Relaxed structures from a DFT study of AlH2(N(CH3)2) adsorbed on Al-terminated Al3Ta(110)

They can include metastable forms and reference structures, such as a clean host or a free molecule. Learned potentials proposed many of the starting structures, and made any amorphous part.

A slab (Al67C2H8NTa18), relaxed in rev-vdW-DF2 with the first 48 atoms held:
96
Lattice="10.8783 0 0 -2.7196 12.8247 0 0 0 25" pbc="T T F"
Al 1.36 2.138 6
Al 4.079 2.138 6
Al 6.799 2.138 6
Al 9.518 2.138 6
Al -1.36 6.412 6
Al 1.36 6.412 6
Al 4.079 6.412 6
Al 6.799 6.412 6
Al -1.36 10.687 6
Al 1.36 10.687 6
Al 4.079 10.687 6
Al 6.799 10.687 6
Al 0 0 7.36
Ta 2.72 0 7.36
Al 5.439 0 7.36
Ta 8.159 0 7.36
Ta 0 4.275 7.36
Al 2.72 4.275 7.36
Ta 5.439 4.275 7.36
Al 8.159 4.275 7.36
Al 0 8.55 7.36
Ta 2.72 8.55 7.36
Al 5.439 8.55 7.36
Ta 8.159 8.55 7.36
Al 1.36 2.138 8.72
Al 4.079 2.138 8.72
Al 6.799 2.138 8.72
Al 9.518 2.138 8.72
Al -1.36 6.412 8.72
Al 1.36 6.412 8.72
Al 4.079 6.412 8.72
Al 6.799 6.412 8.72
Al -1.36 10.687 8.72
Al 1.36 10.687 8.72
Al 4.079 10.687 8.72
Al 6.799 10.687 8.72
Ta 0 0 10.079
Al 2.72 0 10.079
Ta 5.439 0 10.079
Al 8.159 0 10.079
Al 0 4.275 10.079
Ta 2.72 4.275 10.079
Al 5.439 4.275 10.079
Ta 8.159 4.275 10.079
Ta 0 8.55 10.079
Al 2.72 8.55 10.079
Ta 5.439 8.55 10.079
Al 8.159 8.55 10.079
Al 1.363 2.141 11.413
Al 4.08 2.143 11.42
Al 6.801 2.132 11.417
Al 9.521 2.133 11.414
Al 1.362 6.415 11.382
Al 6.794 6.407 11.39
Al 9.516 6.409 11.409
Al -1.363 10.691 11.41
Al 1.361 10.686 11.393
Al 4.078 10.684 11.445
Al 6.795 10.693 11.403
Al 4.079 6.414 11.453
Ta 2.72 0.005 12.79
Ta 0.006 4.273 12.788
Ta 5.45 4.288 12.803
Ta 2.692 8.548 12.774
Ta 8.151 8.548 12.773
Ta 5.447 12.814 12.797
Al 0.006 0.005 13.001
Al 2.734 4.312 13.048
Al 8.171 4.258 12.993
Al 5.424 8.545 12.971
Al -0.028 8.561 12.957
Al 2.726 12.809 13.054
Al -1.36 6.416 14.048
Al 1.324 6.434 13.973
Al 6.837 6.395 13.994
Al 1.324 10.686 14.002
Al 6.82 10.691 14.026
Al 1.364 2.144 14.05
Al 4.086 2.147 14.058
Al 6.797 2.14 14.059
Al 9.515 2.125 14.053
Al -1.367 10.685 14.05
Al 4.123 6.439 14.222
Al 4.11 10.681 14.193
Al 2.902 8.677 15.55
H 4.018 10.07 15.847
N 3.99 7.111 16.121
H 5.831 8.177 16.172
H 2.253 5.95 16.553
H 1.795 8.957 16.685
C 5.26 7.465 16.787
C 3.231 6.195 17.001
H 5.883 6.566 16.952
H 3.783 5.249 17.143
H 5.066 7.933 17.768
H 3.048 6.657 17.986

A slab (Al67C2H8NTa18), relaxed in rev-vdW-DF2 with the first 48 atoms held:
96
Lattice="10.8783 0 0 -2.7196 12.8247 0 0 0 25" pbc="T T F"
Al 1.36 2.138 6
Al 4.079 2.138 6
Al 6.799 2.138 6
Al 9.518 2.138 6
Al -1.36 6.412 6
Al 1.36 6.412 6
Al 4.079 6.412 6
Al 6.799 6.412 6
Al -1.36 10.687 6
Al 1.36 10.687 6
Al 4.079 10.687 6
Al 6.799 10.687 6
Al 0 0 7.36
Ta 2.72 0 7.36
Al 5.439 0 7.36
Ta 8.159 0 7.36
Ta 0 4.275 7.36
Al 2.72 4.275 7.36
Ta 5.439 4.275 7.36
Al 8.159 4.275 7.36
Al 0 8.55 7.36
Ta 2.72 8.55 7.36
Al 5.439 8.55 7.36
Ta 8.159 8.55 7.36
Al 1.36 2.138 8.72
Al 4.079 2.138 8.72
Al 6.799 2.138 8.72
Al 9.518 2.138 8.72
Al -1.36 6.412 8.72
Al 1.36 6.412 8.72
Al 4.079 6.412 8.72
Al 6.799 6.412 8.72
Al -1.36 10.687 8.72
Al 1.36 10.687 8.72
Al 4.079 10.687 8.72
Al 6.799 10.687 8.72
Ta 0 0 10.079
Al 2.72 0 10.079
Ta 5.439 0 10.079
Al 8.159 0 10.079
Al 0 4.275 10.079
Ta 2.72 4.275 10.079
Al 5.439 4.275 10.079
Ta 8.159 4.275 10.079
Ta 0 8.55 10.079
Al 2.72 8.55 10.079
Ta 5.439 8.55 10.079
Al 8.159 8.55 10.079
Al 1.36 2.139 11.416
Al 4.077 2.14 11.416
Al 6.8 2.131 11.411
Al 9.518 2.132 11.412
Al -1.357 6.407 11.387
Al 1.363 6.418 11.442
Al 4.079 6.42 11.411
Al 6.799 6.407 11.396
Al -1.358 10.69 11.414
Al 1.359 10.684 11.405
Al 4.081 10.685 11.403
Al 6.799 10.691 11.415
Ta 2.719 0.006 12.795
Ta 8.159 -0.001 12.792
Ta -0.011 4.28 12.787
Ta 5.448 4.278 12.776
Ta 2.723 8.545 12.822
Ta 8.162 8.552 12.774
Al 0 0 13.01
Al 5.437 0.008 13.021
Al 2.713 4.321 13.043
Al 8.155 4.25 12.98
Al -0.005 8.525 12.976
Al 5.451 8.533 12.983
Al 9.519 2.143 14.05
Al 6.835 6.396 14.015
Al 9.48 6.387 13.993
Al -1.362 10.683 14.05
Al 1.347 10.687 14.025
Al 4.093 10.693 14.025
Al 1.359 2.148 14.053
Al 6.794 2.143 14.05
Al 4.08 2.151 14.052
Al 4.168 6.377 14.098
Al 6.803 10.683 14.053
Al 1.282 6.401 14.185
Al 2.928 8.127 15.62
H 4.099 6.794 15.779
N 1.467 6.88 16.116
H 0.055 8.476 16.062
H 2.63 5.16 16.579
C 0.324 7.614 16.694
H -0.566 6.961 16.782
H 3.303 9.06 16.871
C 1.8 5.744 17
H 0.927 5.076 17.107
H 0.576 7.987 17.703
H 2.094 6.101 18.003

A slab (Al67C2H8NTa18), relaxed in rev-vdW-DF2 with the first 48 atoms held:
96
Lattice="10.8783 0 0 -2.7196 12.8247 0 0 0 25" pbc="T T F"
Al 1.36 2.138 6
Al 4.079 2.138 6
Al 6.799 2.138 6
Al 9.518 2.138 6
Al -1.36 6.412 6
Al 1.36 6.412 6
Al 4.079 6.412 6
Al 6.799 6.412 6
Al -1.36 10.687 6
Al 1.36 10.687 6
Al 4.079 10.687 6
Al 6.799 10.687 6
Al 0 0 7.36
Ta 2.72 0 7.36
Al 5.439 0 7.36
Ta 8.159 0 7.36
Ta 0 4.275 7.36
Al 2.72 4.275 7.36
Ta 5.439 4.275 7.36
Al 8.159 4.275 7.36
Al 0 8.55 7.36
Ta 2.72 8.55 7.36
Al 5.439 8.55 7.36
Ta 8.159 8.55 7.36
Al 1.36 2.138 8.72
Al 4.079 2.138 8.72
Al 6.799 2.138 8.72
Al 9.518 2.138 8.72
Al -1.36 6.412 8.72
Al 1.36 6.412 8.72
Al 4.079 6.412 8.72
Al 6.799 6.412 8.72
Al -1.36 10.687 8.72
Al 1.36 10.687 8.72
Al 4.079 10.687 8.72
Al 6.799 10.687 8.72
Ta 0 0 10.079
Al 2.72 0 10.079
Ta 5.439 0 10.079
Al 8.159 0 10.079
Al 0 4.275 10.079
Ta 2.72 4.275 10.079
Al 5.439 4.275 10.079
Ta 8.159 4.275 10.079
Ta 0 8.55 10.079
Al 2.72 8.55 10.079
Ta 5.439 8.55 10.079
Al 8.159 8.55 10.079
Al 1.359 2.14 11.381
Al 4.081 2.135 11.411
Al 6.803 2.132 11.39
Al -1.359 6.409 11.444
Al 1.358 6.411 11.393
Al 4.083 6.417 11.408
Al 6.804 6.418 11.404
Al -1.364 10.683 11.419
Al 1.357 10.684 11.413
Al 4.078 10.69 11.414
Al 6.798 10.693 11.419
Al 9.519 2.138 11.455
Ta 8.147 0.014 12.8
Ta 0.028 4.273 12.774
Ta 5.446 4.274 12.772
Ta 8.151 8.54 12.799
Ta 2.719 8.554 12.789
Ta -0.007 12.822 12.789
Al 2.748 4.284 12.957
Al 8.174 4.271 12.972
Al 5.434 8.559 13.004
Al 2.706 12.812 12.991
Al 10.864 0.033 13.051
Al -0.008 8.529 13.051
Al 4.079 2.142 14.05
Al 6.762 2.119 13.994
Al 1.394 2.159 13.973
Al 1.398 6.411 14.001
Al 4.087 6.41 14.048
Al 6.775 6.415 14.025
Al -1.367 10.685 14.057
Al 1.354 10.684 14.052
Al 4.084 10.699 14.052
Al 6.8 10.687 14.058
Al 9.472 2.162 14.222
Al 9.487 6.405 14.192
Al -0.182 4.399 15.549
H 9.585 5.798 15.846
N 9.607 2.836 16.12
H 7.773 3.913 16.165
H 0.452 1.655 16.553
H 0.923 4.68 16.686
C 8.338 3.199 16.782
C 10.357 1.915 17.002
H 7.709 2.304 16.951
H 9.792 0.978 17.151
H 8.534 3.67 17.762
H -0.329 2.38 17.984
